Relaxed surfaces of Sr3As2Pd2 (Immm)

Miller indices refer to the conventional cell with roughly a = 4.5 Å, b = 4.5 Å, c = 18.5 Å. A slab's termination, or an adsorbate's site, needn't be the most stable one. Unless it was free, the lattice is the bulk crystal's, which may come from another functional.

A (001) slab (2 As, 2 Pd and 3 Sr atoms), relaxed in RPBE:
7
Lattice="4.6078 0 0 0 4.6709 0 0 0 22.4934" pbc="T T F"
Sr 0 2.335 7.664
Pd 2.304 0 8.742
As 0 0 9.608
Sr 2.304 2.335 11.247
As 0 0 12.886
Pd 2.304 0 13.751
Sr 0 2.335 14.829

A (001) slab with O added as an adsorbate (4 As, 1 O, 4 Pd and 6 Sr atoms), relaxed in RPBE with the first 8 atoms held:
15
Lattice="4.6078 4.6709 0 -4.6078 4.6709 0 0 0 22.4934" pbc="T T F"
Sr 0 2.335 6.414
Sr 0 7.006 6.414
Pd -2.304 4.671 7.492
Pd 2.304 4.671 7.492
As 0 0 8.358
As 0 4.671 8.358
Sr -2.304 2.335 9.997
Sr 2.304 2.335 9.997
As 0.002 0.178 11.338
As 0 4.849 11.339
Pd 2.305 4.612 12.145
Pd -2.303 4.624 12.205
Sr -0.269 2.515 13.526
Sr 0.269 7.186 13.526
O -2.303 3.245 14.118

A (001) slab with O added as an adsorbate (4 As, 1 O, 4 Pd and 6 Sr atoms), relaxed in RPBE with the first 8 atoms held:
15
Lattice="4.6078 4.6709 0 -4.6078 4.6709 0 0 0 22.4934" pbc="T T F"
Sr 0 2.335 6.414
Sr 0 7.006 6.414
Pd -2.304 4.671 7.492
Pd 2.304 4.671 7.492
As 0 0 8.358
As 0 4.671 8.358
Sr -2.304 2.335 9.997
Sr 2.304 2.335 9.997
As -4.605 4.672 11.434
As 0.003 4.67 11.434
Pd -2.301 4.62 12.09
Pd 2.307 4.722 12.09
Sr 0.321 2.335 13.691
Sr -0.312 7.006 13.689
O -2.299 7.006 14.583

A (001) slab (4 As, 4 Pd and 6 Sr atoms), relaxed in RPBE with the first 8 atoms held:
14
Lattice="4.6078 4.6709 0 -4.6078 4.6709 0 0 0 22.4934" pbc="T T F"
Sr 0 2.335 6.414
Sr 0 7.006 6.414
Pd -2.304 4.671 7.492
Pd 2.304 4.671 7.492
As 0 0 8.358
As 0 4.671 8.358
Sr -2.304 2.335 9.997
Sr 2.304 2.335 9.997
As 0.001 0.075 11.635
As 0 4.746 11.635
Pd -2.304 4.711 12.5
Pd 2.304 4.711 12.497
Sr 0 2.41 13.583
Sr 0 7.082 13.583
